Relaxed structures from a DFT study of interstitial O in amorphous In-Ga-Zn oxide (In:Ga:Zn = 1:3:2)

They can include metastable forms and reference structures, such as a clean host or a free molecule. Learned potentials proposed many of the starting structures, and made any amorphous part.

A periodic cell (Ga36In12O97Zn24, charge -1, net moment 1 μB), relaxed in r2SCAN:
169
Lattice="12.9185 0 0 0 12.9185 0 0 0 12.9185" pbc="T T T"
O 2.457 2.241 0.022
O 10.715 11.792 0.186
Ga 10.392 4.901 0.404
O 2.115 5.133 0.387
Zn 4.802 8.808 0.457
Zn 6.468 1.308 0.69
O 6.672 3.147 0.65
Zn 7.259 6.422 0.728
O 4.727 10.91 0.652
O 7.136 12.353 0.659
Ga 11.081 1.745 0.88
O 11.418 3.531 1.145
O 1.3 7.768 1.053
O 11.586 8.352 1.087
O 0.596 10.801 1.12
In 2.656 11.309 1.148
O 8.936 5.516 1.314
O 12.564 0.748 1.397
O 5.439 5.598 1.428
O 8.608 9.842 1.37
Ga 12.105 11.902 1.387
In 9.027 12.071 1.386
Zn 1.425 1.588 1.651
Ga 5.763 11.962 1.909
O 9.72 1.133 1.952
Ga 5.659 3.916 2.026
Ga 12.688 7.202 2.127
Zn 10.331 9.263 2.233
O 2.554 0.131 2.286
O 11.197 5.898 2.277
O 4.544 8.383 2.293
In 2.311 4.702 2.441
O 7.223 7.362 2.387
O 5.973 0.806 2.595
O 0.926 3.167 2.616
O 4 3.322 2.703
Ga 12.218 4.13 2.779
Zn 7.24 9.185 2.8
Ga 5.27 6.803 2.854
Zn 2.601 8.136 2.861
O 2.519 10.168 2.914
O 11.406 10.876 2.862
Zn 9.133 6.431 3.03
O 0.43 5.672 3.059
O 5.998 10.687 3.173
O 3.285 6.268 3.396
Zn 0.551 10.271 3.423
O 8.684 11.703 3.424
O 6.726 3.658 3.517
O 0.417 8.343 3.481
O 9.839 8.152 3.712
Zn 10.037 1.802 3.833
Ga 6.737 1.825 3.953
Zn 4.179 10.192 4.037
O 11.062 3.513 4.11
Ga 2.429 12.663 4.089
Ga 10.312 11.609 4.213
Ga 3.765 2.602 4.403
O 5.904 6.326 4.523
O 11.098 0.26 4.61
Zn 7.226 11.224 4.609
O 0.799 11.887 4.578
O 8.836 5.38 4.723
O 2.385 1.434 4.832
O 8.328 1.612 4.765
O 3.962 11.973 4.762
O 7.395 9.211 4.93
Ga 7.046 4.925 4.95
Zn 0.082 7.285 5.02
O 3.951 8.62 5.059
O 5.335 1.887 5.202
Zn 3.301 5.736 5.337
Ga 9.182 8.819 5.266
Ga 10.467 4.748 5.408
O 3.082 3.849 5.561
O 9.995 10.488 5.636
Ga 12.602 12.909 5.631
O 11.699 6.082 5.897
In 5.787 8.057 5.906
O 1.574 6.579 6.108
O 6.73 12.252 6.097
Zn 4.744 0.068 6.153
O 12.728 8.859 6.334
Zn 8.045 0.81 6.503
O 12.771 1.546 6.511
O 6.313 4.273 6.491
In 1.859 2.417 6.697
O 4.227 6.647 6.814
O 9.474 7.945 6.833
In 2.758 8.163 6.793
O 10.355 3.879 7.044
O 2.361 10.235 6.987
Ga 5.491 2.734 7.113
O 9.771 0.323 7.192
Zn 0.345 5.511 7.201
O 6.968 6.907 7.188
O 3.909 1.596 7.301
Ga 0.584 10.181 7.334
O 12.476 11.77 7.282
O 5.538 9.618 7.444
In 11.425 7.839 7.579
Ga 6.423 11.215 7.621
In 10.159 11.264 7.607
In 10.879 1.987 7.657
O 6.876 1.681 7.839
O 0.828 3.821 7.836
In 5.523 5.724 8.099
O 4.858 12.2 8.123
Ga 8.311 7.531 8.208
O 8.1 11.046 8.331
O 4.917 3.807 8.627
Zn 10.583 5.038 8.614
O 10.739 9.533 8.61
In 3.849 10.342 8.631
O 1.672 1.385 8.706
O 12.221 6.32 8.714
Zn 0.231 0.053 8.774
Ga 3.423 0.585 8.827
O 3.021 8.408 8.95
O 0.412 9.492 9.103
O 9.175 6.186 9.157
O 12.036 1.554 9.361
O 9.334 2.228 9.412
Ga 0.424 2.922 9.405
Ga 7.608 1.649 9.527
O 2.604 11.88 9.453
O 7.76 8.384 9.751
O 5.442 6.83 9.91
O 11.567 4.007 9.965
Ga 11.754 10.176 10.015
O 10.304 11.658 9.986
Ga 1.629 8.464 10.117
Ga 8.482 11.497 10.077
Ga 4.926 3.119 10.297
O 7.347 0.025 10.382
O 3.951 1.539 10.35
Ga 6.031 8.525 10.391
O 5.219 10.203 10.377
O 12.801 11.798 10.486
Zn 12.722 5.561 10.64
O 6.739 2.856 10.703
Ga 10.418 2.817 10.77
O 1.138 3.925 10.768
Zn 8.319 6.674 10.795
Ga 1.641 11.406 10.938
O 1.186 6.948 11.06
Zn 11.215 12.696 11.358
O 4.161 4.238 11.507
O 11.855 9.086 11.48
O 1.837 9.69 11.547
Zn 4.992 6.026 11.642
O 7.886 10.68 11.581
In 5.975 11.702 11.718
O 7.04 5.612 11.879
O 10.913 1.532 11.981
Ga 2.41 3.838 12.045
O 9.37 3.843 12.002
Ga 3.412 0.974 12.069
Ga 7.53 3.85 12.083
O 11.434 5.982 12.191
O 9.163 7.776 12.209
O 3.863 7.434 12.345
Ga 10.972 7.742 12.346
O 6.441 8.428 12.337
O 2.344 12.419 12.276
O 5.073 0.49 12.557
Ga 2.18 6.857 12.637
Ga 8.109 9.209 12.616
Zn 0.359 9.258 12.904

A periodic cell (Ga36In12O97Zn24, charge -1, net moment 1 μB), relaxed in HSE06:
169
Lattice="12.9185 0 0 0 12.9185 0 0 0 12.9185" pbc="T T T"
O 2.469 2.234 0
O 10.717 11.79 0.213
Ga 10.376 4.865 0.364
O 2.129 5.13 0.378
Zn 4.786 8.783 0.471
O 6.667 3.136 0.643
Zn 6.45 1.296 0.675
Zn 7.321 6.348 0.75
O 4.723 10.918 0.663
O 7.143 12.349 0.658
Ga 11.083 1.74 0.871
O 1.244 7.765 0.953
O 11.402 3.526 1.147
O 11.569 8.351 1.121
O 0.608 10.806 1.134
In 2.664 11.328 1.161
O 9.014 5.534 1.343
O 12.562 0.744 1.39
O 5.472 5.574 1.436
O 8.588 9.845 1.37
Ga 12.109 11.898 1.405
In 9.025 12.071 1.389
Zn 1.422 1.598 1.628
O 9.731 1.12 1.943
Ga 5.774 11.957 1.901
Ga 5.659 3.893 2.029
Ga 12.778 7.243 2.12
Zn 10.308 9.259 2.245
O 2.547 0.145 2.288
O 11.386 5.904 2.312
O 4.591 8.364 2.313
In 2.331 4.721 2.423
O 7.236 7.362 2.372
O 5.976 0.802 2.586
O 0.94 3.199 2.574
O 4 3.326 2.716
Ga 12.238 4.133 2.772
Ga 5.314 6.78 2.843
Zn 7.212 9.184 2.799
O 2.567 10.211 2.928
O 11.417 10.868 2.873
O 0.48 5.692 3.131
Zn 9.059 6.449 3.067
Zn 2.742 8.175 3.146
O 5.995 10.711 3.19
O 3.327 6.229 3.424
Zn 0.593 10.277 3.402
O 8.704 11.692 3.417
O 6.721 3.654 3.522
O 0.537 8.342 3.496
O 9.823 8.152 3.731
Zn 10.036 1.794 3.824
Ga 6.728 1.822 3.95
O 11.075 3.511 4.098
Zn 4.197 10.271 4.094
Ga 2.417 12.693 4.089
Ga 10.324 11.597 4.215
Ga 3.76 2.613 4.416
O 5.949 6.347 4.519
O 11.094 0.249 4.623
Zn 7.254 11.228 4.612
O 0.798 11.904 4.572
O 8.836 5.355 4.736
O 2.369 1.461 4.832
O 8.319 1.6 4.752
O 3.935 12.022 4.803
O 7.381 9.21 4.931
Ga 7.045 4.918 4.959
Zn 0.086 7.263 5.012
O 3.897 8.627 5.023
O 5.333 1.899 5.2
Ga 9.164 8.821 5.277
Ga 10.476 4.731 5.4
Zn 3.271 5.715 5.364
O 3.089 3.836 5.599
O 9.968 10.493 5.642
Ga 12.601 12.905 5.634
O 11.694 6.071 5.89
In 5.765 8.057 5.884
O 1.573 6.589 6.141
O 6.738 12.252 6.1
Zn 4.765 0.097 6.171
O 12.704 8.848 6.327
Zn 8.046 0.819 6.501
O 12.769 1.539 6.515
O 6.298 4.287 6.492
In 1.852 2.414 6.704
O 4.23 6.672 6.797
O 9.459 7.947 6.843
In 2.752 8.162 6.811
O 10.364 3.86 7.034
O 2.336 10.212 6.99
Ga 5.487 2.753 7.121
O 9.769 0.321 7.205
Zn 0.318 5.508 7.208
O 6.936 6.932 7.189
O 3.913 1.612 7.311
Ga 0.559 10.165 7.329
O 12.476 11.765 7.274
O 5.499 9.642 7.382
In 11.408 7.841 7.567
Ga 6.415 11.212 7.613
In 10.143 11.265 7.607
In 10.882 1.978 7.651
O 6.874 1.698 7.835
O 0.829 3.819 7.836
In 5.506 5.747 8.097
O 4.856 12.202 8.121
Ga 8.291 7.516 8.206
O 8.088 11.042 8.33
O 4.925 3.833 8.627
Zn 10.549 5.024 8.615
O 10.754 9.548 8.589
In 3.841 10.356 8.615
O 1.669 1.381 8.692
O 12.173 6.321 8.7
Zn 0.223 0.054 8.77
Ga 3.417 0.591 8.822
O 3.026 8.428 8.943
O 9.124 6.156 9.147
O 0.401 9.474 9.095
O 12.034 1.563 9.347
O 9.325 2.219 9.411
Ga 0.415 2.927 9.4
O 2.606 11.883 9.448
Ga 7.601 1.645 9.523
O 7.749 8.383 9.74
O 5.437 6.843 9.901
O 11.55 4.001 9.964
Ga 11.751 10.161 10.016
O 10.295 11.638 9.996
Ga 1.629 8.462 10.102
Ga 8.475 11.491 10.073
O 3.939 1.547 10.341
Ga 4.914 3.125 10.285
O 5.23 10.218 10.342
O 7.348 0.02 10.371
Ga 6.027 8.535 10.391
O 12.8 11.788 10.478
Zn 12.7 5.564 10.636
O 6.721 2.844 10.694
Ga 10.417 2.794 10.76
O 1.12 3.91 10.775
Zn 8.313 6.689 10.797
Ga 1.642 11.407 10.928
O 1.21 6.924 11.008
Zn 11.206 12.668 11.374
O 4.147 4.242 11.486
O 11.835 9.079 11.488
O 1.826 9.691 11.519
Zn 4.996 6.03 11.632
O 7.878 10.681 11.576
In 5.978 11.688 11.709
O 7.041 5.602 11.874
O 10.918 1.52 11.974
Ga 2.406 3.833 12.036
O 9.352 3.811 11.994
Ga 3.416 0.962 12.053
Ga 7.512 3.839 12.066
O 11.402 5.984 12.181
O 9.155 7.792 12.209
O 3.856 7.422 12.347
O 6.418 8.462 12.318
O 2.354 12.406 12.271
Ga 10.96 7.744 12.387
O 5.079 0.472 12.519
Ga 2.171 6.848 12.606
Ga 8.09 9.212 12.619
Zn 0.354 9.275 12.886

A periodic cell (Ga36In12O97Zn24, charge -2), relaxed in r2SCAN:
169
Lattice="12.9185 0 0 0 12.9185 0 0 0 12.9185" pbc="T T T"
O 2.504 2.226 0.031
O 10.753 11.755 0.245
O 2.134 5.131 0.417
Ga 10.314 4.939 0.517
Zn 4.97 8.702 0.613
Zn 6.459 1.292 0.734
O 6.613 3.142 0.671
O 4.693 10.943 0.743
O 7.121 12.332 0.708
O 0.63 10.852 0.785
Ga 11.082 1.708 0.9
Zn 7.144 6.343 0.874
O 1.208 7.727 0.962
O 11.562 8.337 1.034
O 11.361 3.501 1.16
In 2.624 11.318 1.205
O 12.56 0.707 1.435
O 8.765 5.48 1.395
O 8.654 9.842 1.351
Ga 12.183 11.829 1.426
In 9.031 12.054 1.376
O 5.343 5.575 1.533
Zn 1.419 1.58 1.65
O 6.541 7.849 1.866
O 9.707 1.111 1.968
Ga 12.631 7.092 2.04
Ga 5.764 11.93 1.978
Ga 5.617 3.894 2.074
O 11.212 5.841 2.175
Zn 10.375 9.274 2.191
O 2.504 0.138 2.33
O 4.067 8.414 2.307
In 2.369 4.669 2.479
O 5.991 0.787 2.639
O 0.922 3.169 2.57
O 3.987 3.199 2.716
Ga 12.239 4.164 2.747
Zn 2.229 8.357 2.694
Ga 5.02 6.89 2.877
Zn 7.452 9.127 2.887
O 11.5 10.813 2.923
O 0.557 5.657 3.111
Zn 9.433 6.235 3.059
O 2.279 10.372 3.108
O 6.015 10.621 3.197
O 0.362 8.242 3.447
O 8.712 11.654 3.424
O 6.727 3.667 3.535
O 3.383 6.107 3.558
O 9.577 8.164 3.576
Zn 10.043 1.815 3.83
Zn 4.143 10.128 3.944
Ga 6.736 1.84 3.98
O 11.092 3.522 4.106
Zn 0.355 10.069 4.121
Ga 2.374 12.502 4.103
Ga 10.343 11.604 4.201
Ga 3.704 2.486 4.407
O 6.163 6.528 4.351
O 11.091 0.268 4.616
Zn 7.205 11.25 4.601
O 8.904 5.346 4.745
O 3.991 11.934 4.723
O 8.337 1.62 4.773
Zn 0.344 6.79 4.76
O 0.749 11.869 4.809
O 2.362 1.302 4.894
Ga 7.068 4.996 4.894
O 7.445 9.259 4.974
O 4.037 8.641 5.095
O 5.325 1.877 5.219
Ga 9.21 8.806 5.261
O 3.001 3.766 5.534
Ga 10.523 4.708 5.452
Zn 3.337 5.635 5.45
O 10.072 10.454 5.619
Ga 12.55 0.076 5.719
O 11.783 6.062 5.834
In 5.861 8.082 5.9
Zn 4.712 0.053 6.128
O 12.836 9.122 6.082
O 6.745 12.269 6.105
O 1.61 6.578 6.207
O 6.271 4.322 6.406
Zn 8.055 0.822 6.514
O 12.705 1.658 6.537
In 1.837 2.392 6.72
O 4.304 6.635 6.794
O 9.586 7.857 6.764
In 2.833 8.185 6.764
O 2.427 10.275 6.975
Ga 5.499 2.755 7.088
O 10.391 3.923 7.108
O 9.791 0.356 7.202
O 7.063 6.929 7.151
O 3.912 1.629 7.317
Zn 0.361 5.518 7.302
In 11.614 7.933 7.33
Ga 0.649 10.302 7.297
O 12.47 11.844 7.365
O 5.576 9.615 7.485
Ga 6.426 11.234 7.631
In 10.168 11.292 7.595
O 6.91 1.743 7.836
In 10.856 2.028 7.758
O 0.896 3.844 7.909
In 5.629 5.745 8.078
O 4.844 12.227 8.079
Ga 8.42 7.535 8.186
O 8.118 11.089 8.32
O 10.785 9.523 8.481
O 4.975 3.843 8.607
In 3.851 10.371 8.627
O 1.667 1.379 8.714
Zn 10.591 5.132 8.666
O 12.174 6.426 8.655
Ga 3.43 0.592 8.823
Zn 0.237 0.051 8.884
O 3.053 8.401 8.909
O 0.411 9.423 8.981
O 9.07 6.121 9.188
O 12.055 1.574 9.426
Ga 0.449 2.922 9.447
Ga 7.615 1.684 9.543
O 9.35 2.26 9.456
O 2.585 11.888 9.454
O 7.831 8.454 9.678
O 5.525 6.89 9.856
Ga 11.763 10.126 9.935
O 11.559 4.042 9.993
Ga 1.625 8.414 10.038
O 10.333 11.621 9.97
Ga 8.5 11.519 10.074
O 3.946 1.574 10.33
Ga 4.933 3.147 10.277
Ga 6.079 8.626 10.267
O 5.288 10.322 10.268
O 7.377 0.052 10.373
O 12.815 11.734 10.499
O 6.739 2.889 10.711
Zn 12.711 5.532 10.742
Ga 10.414 2.852 10.842
Zn 8.206 6.698 10.799
O 1.11 3.893 10.852
O 1.226 6.894 11.018
Ga 1.665 11.379 10.978
O 11.831 9.002 11.376
O 1.837 9.624 11.449
Zn 11.22 12.629 11.406
O 4.144 4.284 11.454
Zn 5.004 6.08 11.571
O 7.971 10.749 11.623
In 6.005 11.68 11.759
O 6.973 5.631 11.922
O 10.888 1.493 11.995
Ga 3.458 0.971 12.053
Ga 2.439 3.834 12.078
Ga 7.494 3.877 12.129
O 9.335 3.853 12.062
O 11.372 5.966 12.215
O 9.101 7.769 12.203
O 6.382 8.622 12.158
Ga 10.905 7.728 12.305
O 2.433 12.399 12.261
O 3.906 7.418 12.386
O 5.136 0.517 12.491
Ga 2.225 6.841 12.616
Ga 8.065 9.216 12.622
Zn 0.321 9.213 12.793

A periodic cell (Ga36In12O97Zn24, charge -2), relaxed in HSE06:
169
Lattice="12.9185 0 0 0 12.9185 0 0 0 12.9185" pbc="T T T"
O 2.518 2.22 0.016
O 10.742 11.77 0.258
O 2.148 5.124 0.413
Ga 10.313 4.938 0.523
Zn 4.967 8.678 0.619
Zn 6.436 1.284 0.727
O 6.607 3.137 0.672
O 7.121 12.323 0.705
O 0.628 10.861 0.792
O 4.672 10.958 0.76
Ga 11.078 1.709 0.892
Zn 7.144 6.333 0.879
O 1.198 7.719 0.952
O 11.558 8.334 1.04
O 11.352 3.5 1.165
In 2.615 11.339 1.21
O 8.65 9.846 1.344
O 12.553 0.709 1.423
O 8.777 5.495 1.396
Ga 12.176 11.835 1.426
In 9.023 12.06 1.382
O 5.357 5.565 1.546
Zn 1.411 1.586 1.635
O 6.538 7.844 1.865
O 9.713 1.105 1.961
Ga 12.631 7.094 2.044
Ga 5.766 11.923 1.972
Ga 5.615 3.886 2.08
O 11.222 5.837 2.179
Zn 10.368 9.277 2.192
O 2.485 0.141 2.337
O 4.063 8.382 2.313
In 2.367 4.669 2.471
O 5.996 0.779 2.633
O 0.923 3.18 2.555
O 3.986 3.201 2.729
Ga 12.24 4.166 2.745
Zn 2.221 8.369 2.663
Ga 5.021 6.872 2.884
Zn 7.434 9.134 2.878
O 11.498 10.82 2.921
O 0.563 5.659 3.104
Zn 9.444 6.234 3.068
O 2.281 10.362 3.089
O 6.008 10.63 3.202
O 0.36 8.241 3.446
O 8.721 11.649 3.419
O 6.724 3.662 3.538
O 3.4 6.064 3.563
O 9.58 8.168 3.585
Zn 10.043 1.808 3.827
Ga 6.731 1.836 3.976
Zn 4.127 10.132 3.957
O 11.098 3.52 4.104
Zn 0.369 10.076 4.106
Ga 2.37 12.532 4.112
Ga 10.346 11.601 4.201
Ga 3.708 2.503 4.424
O 6.165 6.525 4.358
O 11.091 0.259 4.63
Zn 7.212 11.245 4.6
O 8.907 5.329 4.747
O 3.97 11.94 4.732
O 8.329 1.607 4.764
Zn 0.344 6.788 4.759
O 0.752 11.881 4.8
O 2.366 1.321 4.904
Ga 7.069 4.993 4.896
O 7.438 9.253 4.972
O 4.046 8.649 5.117
O 5.327 1.878 5.216
Ga 9.2 8.813 5.26
Ga 10.528 4.697 5.452
Zn 3.327 5.632 5.459
O 3.007 3.762 5.564
O 10.052 10.463 5.622
Ga 12.552 0.071 5.724
O 11.778 6.057 5.822
In 5.861 8.08 5.901
Zn 4.722 0.055 6.126
O 12.815 9.123 6.092
O 6.751 12.262 6.109
O 1.611 6.595 6.211
O 6.27 4.322 6.404
Zn 8.06 0.822 6.513
O 12.714 1.647 6.545
In 1.84 2.392 6.728
O 4.301 6.635 6.801
O 9.572 7.876 6.771
In 2.845 8.182 6.776
O 2.415 10.253 6.991
Ga 5.509 2.758 7.093
O 10.406 3.91 7.106
O 9.798 0.356 7.216
O 7.048 6.929 7.152
O 3.926 1.631 7.321
Zn 0.361 5.525 7.301
In 11.594 7.935 7.317
Ga 0.639 10.286 7.307
O 12.482 11.842 7.362
O 5.577 9.619 7.487
Ga 6.43 11.231 7.631
In 10.164 11.293 7.592
O 6.921 1.751 7.838
In 10.863 2.024 7.759
O 0.9 3.846 7.906
In 5.619 5.749 8.075
O 4.845 12.221 8.076
Ga 8.407 7.52 8.183
O 8.121 11.096 8.322
O 10.812 9.545 8.466
O 4.998 3.849 8.61
O 12.156 6.438 8.627
In 3.855 10.373 8.623
O 1.678 1.38 8.707
Zn 10.589 5.131 8.666
Ga 3.437 0.592 8.819
Zn 0.238 0.059 8.877
O 3.055 8.413 8.914
O 0.42 9.429 8.997
O 9.058 6.113 9.182
O 12.065 1.59 9.412
Ga 0.455 2.93 9.441
Ga 7.623 1.689 9.544
O 9.355 2.265 9.46
O 2.603 11.888 9.458
O 7.824 8.445 9.669
O 5.527 6.894 9.847
Ga 11.77 10.129 9.937
O 11.556 4.049 10.003
Ga 1.632 8.418 10.044
O 10.334 11.612 9.981
Ga 8.505 11.523 10.072
O 3.951 1.574 10.324
Ga 4.938 3.144 10.271
Ga 6.081 8.628 10.268
O 5.29 10.322 10.268
O 7.391 0.056 10.368
O 12.82 11.741 10.494
O 6.739 2.884 10.715
Ga 10.41 2.861 10.845
Zn 12.711 5.519 10.772
Zn 8.209 6.703 10.799
O 1.111 3.885 10.855
O 1.229 6.894 11.016
Ga 1.668 11.38 10.971
O 4.138 4.281 11.434
O 11.823 9.012 11.383
O 1.833 9.629 11.448
Zn 11.218 12.626 11.412
Zn 5.003 6.078 11.554
O 7.956 10.744 11.607
In 6.013 11.676 11.748
O 6.976 5.626 11.921
Ga 3.461 0.96 12.038
O 10.894 1.5 11.989
Ga 2.446 3.828 12.073
O 9.33 3.848 12.07
Ga 7.49 3.874 12.133
O 11.361 5.973 12.224
O 9.105 7.787 12.191
O 6.382 8.626 12.156
Ga 10.903 7.736 12.312
O 2.43 12.398 12.258
O 3.9 7.405 12.385
O 5.139 0.499 12.465
Ga 2.222 6.835 12.613
Ga 8.062 9.221 12.618
Zn 0.32 9.224 12.795
